Relaxed structures: I4/mmm Sr4P2O(101) on P-4m2 CdZnTe2(001) [zincblende (100)]

3 cells of Sr4P2O(101) on 6 of CdZnTe2(001), with [1-1-1] along [010]; the film is strained by +2.5% and −4.1% in the plane and +0.3% along its normal. The learned potential PET-MAD placed the film on the substrate, for up to three pairs of terminations. DFT then relaxed up to 6 Å on each side of the interface, with the rest of the substrate held and the rest of the film rigid, and the same atoms of each slab alone.

The interface (24 Cd, 15 O, 30 P, 60 Sr, 48 Te and 24 Zn atoms), relaxed in r2SCAN+rVV10:
201
Lattice="0 8.861 0 -13.2915 -4.4305 0 0 0 60.48" pbc="T T F"
Zn -11.074 -2.209 6.77
Te -6.636 -0.224 6.771
Te -11.069 0.238 6.775
Te -2.208 0.238 6.775
Zn -6.643 2.222 6.77
Te -11.067 4.206 6.771
Te -2.206 4.206 6.771
Te -6.639 4.668 6.775
Zn -2.213 6.652 6.77
Cd -13.283 -0.002 8.556
Cd -8.851 -0.004 8.553
Cd -4.422 -0.002 8.556
Cd -13.281 4.427 8.553
Cd -8.853 4.429 8.556
Cd -4.42 4.427 8.553
Te -13.283 -2.218 10.297
Te -8.868 -2.216 10.298
Te -8.853 2.212 10.297
Te -4.438 2.214 10.298
Te -4.422 6.643 10.297
Te -0.007 6.645 10.298
Zn -11.076 -2.215 11.747
Zn -6.646 -2.215 11.747
Zn -11.076 2.215 11.747
Zn -6.646 2.215 11.747
Zn -2.215 2.215 11.747
Zn -2.215 6.646 11.747
Te -11.076 0 13.21
Te -6.646 0 13.21
Te -2.215 0 13.21
Te -11.076 4.431 13.21
Te -6.646 4.431 13.21
Te -2.215 4.431 13.21
Cd -8.861 0 14.937
Cd -4.431 0 14.937
Cd 0 0 14.937
Cd -8.861 4.431 14.937
Cd -4.431 4.431 14.937
Cd 0 4.431 14.937
Te -8.861 -2.215 16.665
Te -8.861 2.215 16.665
Te -4.431 2.215 16.665
Te 0 2.215 16.665
Te -4.431 6.646 16.665
Te 0 6.646 16.665
Zn -11.076 -2.215 18.128
Zn -6.646 -2.215 18.128
Zn -11.076 2.215 18.128
Zn -6.646 2.215 18.128
Zn -2.215 2.215 18.128
Zn -2.215 6.646 18.128
Te -11.076 0 19.591
Te -6.646 0 19.591
Te -2.215 0 19.591
Te -11.076 4.431 19.591
Te -6.646 4.431 19.591
Te -2.215 4.431 19.591
Cd -8.861 0 21.318
Cd -4.431 0 21.318
Cd 0 0 21.318
Cd -8.861 4.431 21.318
Cd -4.431 4.431 21.318
Cd 0 4.431 21.318
Te -8.861 -2.215 23.046
Te -8.861 2.215 23.046
Te -4.431 2.215 23.046
Te 0 2.215 23.046
Te -4.431 6.646 23.046
Te 0 6.646 23.046
Zn -11.076 -2.215 24.508
Zn -6.646 -2.215 24.508
Zn -11.076 2.215 24.508
Zn -6.646 2.215 24.508
Zn -2.215 2.215 24.508
Zn -2.215 6.646 24.508
Te -2.253 0.009 25.935
Te -11.088 4.455 25.929
Te -11.03 0.011 25.996
Te -6.62 -0.001 26.01
Te -6.692 4.397 26.003
Te -2.231 4.411 25.961
Cd -0.024 0.475 27.554
Cd -4.394 -0.331 27.726
Cd -13.289 0.137 27.66
Cd -4.454 4.104 27.656
Cd -8.953 4.439 27.708
Cd -8.814 0.013 27.773
Te -0.245 6.985 29.098
Te -4.235 6.29 29.445
Te -8.676 -2.248 29.48
Te -13.099 -1.991 29.477
Te -4.439 1.911 29.48
Te -9.173 2.299 29.58
Zn -2.165 2.777 30.548
Zn -6.541 5.454 30.518
Zn -11.659 2.455 30.82
Sr -9.825 -0.086 31.752
Sr -1.668 6.237 31.839
Sr -5.595 -0.882 31.993
Sr -0.27 0.813 32.623
Sr -9.236 3.893 32.62
Sr -4.915 2.519 32.675
P -2.023 3.49 32.711
P -6.433 5.149 32.77
P -10.858 -2.413 32.984
P -11.98 2.226 33.098
P -3.167 -0.712 33.711
P -7.529 0.766 33.691
Sr -12.691 -0.583 34.532
Sr -8.405 -2.018 34.711
Sr -3.94 5.336 34.734
O -4.657 2.822 35.139
O -0.306 1.05 35.183
Sr -2.489 1.905 35.172
Sr -6.923 3.387 35.245
O -9.159 3.99 35.195
Sr -11.371 4.751 35.255
Sr -5.389 0.112 36.017
Sr -9.693 1.568 36.004
Sr -1.106 7.611 36.099
P -1.651 4.646 36.937
P -10.538 -1.252 37.02
P -6.107 6.111 36.985
Sr -0.076 1.851 37.528
Sr -4.506 3.328 37.528
Sr -8.937 4.805 37.528
P -2.908 0.592 38.161
P -7.338 2.069 38.161
P -11.769 3.546 38.161
Sr -8.033 -0.774 39.024
Sr -12.463 0.702 39.024
Sr -3.602 6.61 39.024
Sr -10.969 -2.646 39.831
O -13.182 -1.905 39.832
Sr -2.108 3.261 39.831
O -4.322 4.002 39.832
Sr -6.538 4.738 39.831
O -8.752 5.479 39.832
Sr -0.614 -0.086 40.641
Sr -5.044 1.391 40.641
Sr -9.475 2.868 40.641
P -5.733 -1.453 41.503
P -10.164 0.024 41.503
P -1.302 5.931 41.503
Sr -8.569 -2.709 42.135
Sr -13 -1.232 42.135
Sr -4.139 4.675 42.135
P -2.541 1.939 42.769
P -6.971 3.416 42.769
P -11.402 4.893 42.769
Sr -3.235 -0.904 43.632
Sr -7.666 0.573 43.632
Sr -12.096 2.05 43.632
O -8.385 -2.035 44.439
Sr -10.601 -1.299 44.439
O -12.815 -0.558 44.439
Sr -1.74 4.609 44.439
O -3.954 5.349 44.439
Sr -6.171 6.085 44.439
Sr -0.246 1.262 45.248
Sr -4.677 2.739 45.248
Sr -9.107 4.216 45.248
P -5.365 -0.106 46.111
P -9.796 1.371 46.111
P -0.935 7.279 46.111
Sr -8.202 -1.362 46.743
Sr -12.632 0.115 46.743
Sr -3.771 6.022 46.743
P -11.034 -2.621 47.376
P -2.173 3.287 47.376
P -6.604 4.763 47.376
Sr -2.868 0.444 48.239
Sr -7.298 1.92 48.239
Sr -11.729 3.397 48.239
Sr -5.791 -1.378 49.033
O -7.988 -0.58 49.022
Sr -10.222 0.099 49.033
O -12.418 0.897 49.022
Sr -1.361 6.006 49.033
O -3.557 6.805 49.022
Sr -13.15 -1.806 49.769
Sr -4.289 4.101 49.769
Sr -8.719 5.578 49.769
P -5.024 1.254 50.722
P -9.454 2.73 50.722
P -0.594 8.638 50.722
Sr -7.893 -0.199 51.439
Sr -12.323 1.278 51.439
Sr -3.462 7.185 51.439
P -10.709 -1.328 51.785
P -1.848 4.579 51.785
P -6.278 6.056 51.785
Sr -2.469 1.615 52.424
Sr -6.9 3.092 52.424
Sr -11.33 4.568 52.424
O -3.099 -0.429 53.544
O -7.529 1.048 53.544
O -11.96 2.525 53.544
Sr -5.519 -0.344 53.732
Sr -9.95 1.133 53.732
Sr -1.088 7.041 53.732

The strained slab of I4/mmm Sr4P2O(101) alone (15 O, 30 P and 60 Sr atoms), relaxed in r2SCAN+rVV10:
105
Lattice="0 8.861 0 -13.2915 -4.4305 0 0 0 35.84" pbc="T T F"
Sr -5.708 -1.237 7.105
Sr -10.139 0.241 7.107
Sr -1.28 6.147 7.105
Sr -0.393 0.963 7.705
Sr -4.824 2.445 7.702
Sr -9.257 3.92 7.704
P -10.861 -2.395 7.766
P -1.998 3.51 7.764
P -6.432 4.989 7.766
P -3.12 -0.735 8.554
P -7.548 0.743 8.552
P -11.982 2.222 8.553
Sr -8.371 -2.092 9.7
Sr -12.806 -0.615 9.699
Sr -3.944 5.288 9.701
O -0.274 1.175 10.18
Sr -2.502 1.887 10.238
O -4.701 2.663 10.178
Sr -6.934 3.359 10.237
O -9.136 4.128 10.181
Sr -11.36 4.848 10.241
Sr -5.398 0.128 11.06
Sr -9.834 1.612 11.058
Sr -0.967 7.516 11.055
P -10.54 -1.27 12.015
P -1.678 4.637 12.015
P -6.11 6.114 12.016
Sr -0.086 1.836 12.556
Sr -4.517 3.313 12.556
Sr -8.947 4.79 12.556
P -2.918 0.577 13.189
P -7.349 2.054 13.189
P -11.779 3.531 13.189
Sr -8.043 -0.789 14.053
Sr -12.474 0.688 14.053
Sr -3.613 6.595 14.053
Sr -10.979 -2.661 14.86
O -13.193 -1.92 14.86
Sr -2.118 3.247 14.86
O -4.332 3.987 14.86
Sr -6.549 4.723 14.86
O -8.762 5.464 14.86
Sr -0.624 -0.1 15.669
Sr -5.054 1.377 15.669
Sr -9.485 2.854 15.669
P -5.743 -1.468 16.531
P -10.174 0.009 16.531
P -1.313 5.917 16.531
Sr -8.58 -2.724 17.163
Sr -13.01 -1.247 17.163
Sr -4.149 4.66 17.163
P -2.551 1.925 17.797
P -6.982 3.402 17.797
P -11.412 4.878 17.797
Sr -3.245 -0.918 18.66
Sr -7.676 0.558 18.66
Sr -12.106 2.035 18.66
O -8.395 -2.049 19.467
Sr -10.612 -1.313 19.467
O -12.825 -0.572 19.467
Sr -1.751 4.594 19.467
O -3.964 5.335 19.467
Sr -6.181 6.071 19.467
Sr -0.257 1.247 20.276
Sr -4.687 2.724 20.276
Sr -9.117 4.201 20.276
P -5.376 -0.12 21.139
P -9.806 1.357 21.139
P -0.945 7.264 21.139
Sr -8.212 -1.376 21.771
Sr -12.643 0.101 21.771
Sr -3.782 6.008 21.771
P -11.044 -2.635 22.404
P -2.183 3.272 22.404
P -6.614 4.749 22.404
Sr -2.878 0.429 23.268
Sr -7.308 1.906 23.268
Sr -11.739 3.383 23.268
Sr -5.801 -1.393 24.061
O -7.998 -0.594 24.05
Sr -10.232 0.084 24.061
O -12.429 0.883 24.05
Sr -1.371 5.992 24.061
O -3.568 6.79 24.05
Sr -13.16 -1.821 24.798
Sr -4.299 4.087 24.798
Sr -8.73 5.564 24.798
P -5.034 1.239 25.75
P -9.465 2.716 25.75
P -0.604 8.623 25.75
Sr -7.903 -0.213 26.467
Sr -12.333 1.263 26.467
Sr -3.472 7.171 26.467
P -10.719 -1.342 26.813
P -1.858 4.565 26.813
P -6.289 6.042 26.813
Sr -2.48 1.6 27.452
Sr -6.91 3.077 27.452
Sr -11.341 4.554 27.452
O -3.109 -0.443 28.572
O -7.539 1.034 28.572
O -11.97 2.51 28.572
Sr -5.529 -0.358 28.761
Sr -9.96 1.119 28.761
Sr -1.099 7.026 28.761

The interface (24 Cd, 15 O, 30 P, 60 Sr, 48 Te and 24 Zn atoms), relaxed in r2SCAN+rVV10:
201
Lattice="0 8.861 0 -13.2915 -4.4305 0 0 0 60.48" pbc="T T F"
Zn -11.074 -2.209 6.861
Te -6.636 -0.224 6.862
Te -11.069 0.238 6.865
Te -2.208 0.238 6.865
Zn -6.643 2.222 6.861
Te -11.067 4.206 6.862
Te -2.206 4.206 6.862
Te -6.639 4.668 6.865
Zn -2.213 6.652 6.861
Cd -13.283 -0.002 8.646
Cd -8.851 -0.004 8.643
Cd -4.422 -0.002 8.646
Cd -13.281 4.427 8.643
Cd -8.853 4.429 8.646
Cd -4.42 4.427 8.643
Te -13.283 -2.218 10.388
Te -8.868 -2.216 10.389
Te -8.853 2.212 10.388
Te -4.438 2.214 10.389
Te -4.422 6.643 10.388
Te -0.007 6.645 10.389
Zn -11.076 -2.215 11.838
Zn -6.646 -2.215 11.838
Zn -11.076 2.215 11.838
Zn -6.646 2.215 11.838
Zn -2.215 2.215 11.838
Zn -2.215 6.646 11.838
Te -11.076 0 13.301
Te -6.646 0 13.301
Te -2.215 0 13.301
Te -11.076 4.431 13.301
Te -6.646 4.431 13.301
Te -2.215 4.431 13.301
Cd -8.861 0 15.028
Cd -4.431 0 15.028
Cd 0 0 15.028
Cd -8.861 4.431 15.028
Cd -4.431 4.431 15.028
Cd 0 4.431 15.028
Te -8.861 -2.215 16.756
Te -8.861 2.215 16.756
Te -4.431 2.215 16.756
Te 0 2.215 16.756
Te -4.431 6.646 16.756
Te 0 6.646 16.756
Zn -11.076 -2.215 18.219
Zn -6.646 -2.215 18.219
Zn -11.076 2.215 18.219
Zn -6.646 2.215 18.219
Zn -2.215 2.215 18.219
Zn -2.215 6.646 18.219
Te -11.076 0 19.681
Te -6.646 0 19.681
Te -2.215 0 19.681
Te -11.076 4.431 19.681
Te -6.646 4.431 19.681
Te -2.215 4.431 19.681
Cd -8.861 0 21.409
Cd -4.431 0 21.409
Cd 0 0 21.409
Cd -8.861 4.431 21.409
Cd -4.431 4.431 21.409
Cd 0 4.431 21.409
Te -8.861 -2.215 23.136
Te -8.861 2.215 23.136
Te -4.431 2.215 23.136
Te 0 2.215 23.136
Te -4.431 6.646 23.136
Te 0 6.646 23.136
Zn -11.076 -2.215 24.599
Zn -6.646 -2.215 24.599
Zn -11.076 2.215 24.599
Zn -6.646 2.215 24.599
Zn -2.215 2.215 24.599
Zn -2.215 6.646 24.599
Te -11.102 0.031 26.046
Te -2.199 -0.032 26.02
Te -6.717 -0.039 26.059
Te -10.973 4.423 26.061
Te -6.609 4.422 26.092
Te -2.277 4.492 26.098
Cd -4.448 -0.297 27.636
Cd -13.243 -4.319 27.673
Cd -0.034 5.026 27.705
Cd -8.938 -0.33 27.785
Cd -4.463 4.335 27.924
Cd -8.771 4.43 27.875
Te -13.141 -1.871 28.999
Te -4.315 1.856 29.42
Te -8.688 1.985 29.395
Te -4.618 6.658 29.734
Te -9.012 -2.324 29.766
Te -0.023 7.006 29.76
Zn -1.876 1.646 30.283
Zn -10.832 3.076 30.278
Zn -6.82 -2.064 31.335
Sr -3.796 4.165 31.547
Sr -12.156 -3.002 31.754
Sr -7.981 3.914 31.84
O -10.516 3.993 31.935
O -1.312 1.254 32.019
O -5.799 3.148 32.205
Sr -6.101 0.911 32.952
Sr -1.968 8.059 33.115
Sr -11.105 2.024 33.312
P -7.096 -2.173 33.604
P -11.605 -0.851 33.929
Sr -1.267 2.565 34.108
P -2.76 5.286 34.085
Sr -10.039 5.346 34.202
Sr -5.555 3.985 34.362
P -8.398 2.604 34.863
P -12.801 3.978 35.023
P -3.925 1.067 35.064
Sr -9.145 -0.274 35.799
Sr -4.571 7.141 35.917
Sr -0.294 5.575 35.977
O -9.822 -2.927 36.542
Sr -12.092 -2.229 36.574
O -0.997 2.975 36.599
Sr -3.211 3.676 36.681
O -5.481 4.326 36.718
Sr -7.631 5.217 36.665
Sr -1.701 0.402 37.431
Sr -6.131 1.879 37.431
Sr -10.562 3.356 37.431
P -6.82 -0.965 38.294
P -11.251 0.512 38.294
P -2.39 6.419 38.294
Sr -9.656 -2.221 38.926
Sr -0.795 3.686 38.926
Sr -5.226 5.163 38.926
P -12.489 -3.48 39.559
P -3.628 2.427 39.559
P -8.058 3.904 39.559
Sr -4.322 -0.416 40.423
Sr -8.753 1.061 40.423
Sr -13.183 2.538 40.423
Sr -7.258 -2.288 41.23
O -9.472 -1.547 41.23
Sr -11.688 -0.811 41.23
O -0.611 4.36 41.23
Sr -2.827 5.096 41.23
O -5.041 5.837 41.23
Sr -1.333 1.75 42.039
Sr -5.764 3.226 42.039
Sr -10.194 4.703 42.039
P -6.453 0.382 42.901
P -10.883 1.859 42.901
P -2.022 7.766 42.901
Sr -9.289 -0.874 43.534
Sr -0.428 5.033 43.534
Sr -4.858 6.51 43.534
P -12.121 -2.133 44.167
P -3.26 3.774 44.167
P -7.691 5.251 44.167
Sr -3.955 0.931 45.03
Sr -8.385 2.408 45.03
Sr -12.816 3.885 45.03
Sr -6.89 -0.941 45.837
O -9.104 -0.2 45.837
Sr -11.321 0.536 45.837
O -0.243 5.708 45.837
Sr -2.46 6.444 45.837
O -4.674 7.184 45.837
Sr -9.827 -2.81 46.646
Sr -0.966 3.097 46.646
Sr -5.396 4.574 46.646
P -1.655 0.253 47.509
P -6.085 1.73 47.509
P -10.516 3.206 47.509
Sr -4.491 -1.004 48.141
Sr -8.921 0.473 48.141
Sr -0.06 6.381 48.141
P -7.323 -2.263 48.774
P -11.754 -0.786 48.774
P -2.893 5.122 48.774
Sr -12.485 -3.725 49.693
Sr -3.624 2.183 49.693
Sr -8.055 3.659 49.693
O -4.282 -0.237 50.507
Sr -6.521 0.418 50.454
O -8.712 1.24 50.507
Sr -10.951 1.895 50.454
O -13.143 2.717 50.507
Sr -2.09 7.803 50.454
Sr -9.498 -1.505 51.036
Sr -0.637 4.402 51.036
Sr -5.068 5.879 51.036
P -1.418 1.588 52.18
P -5.849 3.065 52.18
P -10.28 4.542 52.18
P -7.02 -1.151 52.956
Sr -4.192 -0.058 53.019
P -11.45 0.326 52.956
Sr -8.623 1.419 53.019
Sr -13.053 2.896 53.019
P -2.589 6.233 52.956
Sr -12.121 -2.31 53.659
Sr -3.26 3.597 53.659
Sr -7.691 5.074 53.659

The strained slab of I4/mmm Sr4P2O(101) alone (15 O, 30 P and 60 Sr atoms), relaxed in r2SCAN+rVV10:
105
Lattice="0 8.861 0 -13.2915 -4.4305 0 0 0 35.84" pbc="T T F"
Sr -12.348 -3.274 7.088
Sr -3.487 2.634 7.088
Sr -7.918 4.11 7.088
O -1.475 1.237 7.216
O -5.905 2.714 7.216
O -10.336 4.191 7.216
Sr -6.524 0.691 8.402
Sr -10.954 2.168 8.402
Sr -2.094 8.075 8.402
P -7.153 -2.272 9
P -11.584 -0.795 9
P -2.723 5.112 9
Sr -1.106 2.519 9.344
Sr -5.536 3.996 9.344
Sr -9.967 5.473 9.344
P -3.962 1.07 10.062
P -8.392 2.547 10.062
P -12.823 4.024 10.062
Sr -9.133 -0.31 11.02
Sr -0.272 5.597 11.02
Sr -4.703 7.074 11.02
Sr -12.062 -2.209 11.749
Sr -3.202 3.699 11.749
Sr -7.632 5.176 11.749
O -9.864 -3.007 11.755
O -1.003 2.9 11.755
O -5.434 4.377 11.755
Sr -1.697 0.397 12.552
Sr -6.127 1.873 12.552
Sr -10.558 3.35 12.552
P -6.816 -0.971 13.414
P -11.247 0.506 13.414
P -2.386 6.413 13.414
Sr -9.653 -2.227 14.047
Sr -0.791 3.68 14.047
Sr -5.222 5.157 14.047
P -12.485 -3.486 14.68
P -3.624 2.421 14.68
P -8.054 3.898 14.68
Sr -4.318 -0.422 15.543
Sr -8.749 1.055 15.543
Sr -13.179 2.532 15.543
Sr -7.254 -2.294 16.35
O -9.468 -1.553 16.35
Sr -11.685 -0.817 16.35
O -0.607 4.355 16.35
Sr -2.823 5.091 16.35
O -5.037 5.831 16.35
Sr -1.329 1.744 17.159
Sr -5.76 3.221 17.159
Sr -10.19 4.698 17.159
P -6.449 0.377 18.022
P -10.879 1.853 18.022
P -2.018 7.761 18.022
Sr -9.285 -0.88 18.654
Sr -0.424 5.028 18.654
Sr -4.854 6.505 18.654
P -12.117 -2.139 19.287
P -3.256 3.769 19.287
P -7.687 5.245 19.287
Sr -3.951 0.926 20.151
Sr -8.381 2.402 20.151
Sr -12.812 3.879 20.151
Sr -6.887 -0.946 20.958
O -9.1 -0.205 20.958
Sr -11.317 0.531 20.958
O -0.239 5.702 20.958
Sr -2.456 6.438 20.958
O -4.67 7.179 20.958
Sr -9.823 -2.816 21.767
Sr -0.962 3.091 21.767
Sr -5.392 4.568 21.767
P -1.651 0.247 22.629
P -6.081 1.724 22.629
P -10.512 3.201 22.629
Sr -4.487 -1.009 23.262
Sr -8.918 0.468 23.262
Sr -0.057 6.375 23.262
P -7.319 -2.268 23.895
P -11.75 -0.791 23.895
P -2.889 5.116 23.895
Sr -12.481 -3.73 24.813
Sr -3.62 2.177 24.813
Sr -8.051 3.654 24.813
O -4.278 -0.242 25.628
Sr -6.517 0.413 25.575
O -8.708 1.235 25.628
Sr -10.947 1.889 25.575
O -13.139 2.711 25.628
Sr -2.086 7.797 25.575
Sr -9.494 -1.511 26.157
Sr -0.633 4.397 26.157
Sr -5.064 5.873 26.157
P -1.415 1.582 27.301
P -5.845 3.059 27.301
P -10.276 4.536 27.301
P -7.016 -1.157 28.076
Sr -4.189 -0.063 28.139
P -11.446 0.32 28.076
Sr -8.619 1.414 28.139
Sr -13.05 2.89 28.139
P -2.585 6.228 28.076
Sr -12.117 -2.316 28.78
Sr -3.256 3.592 28.78
Sr -7.687 5.069 28.78
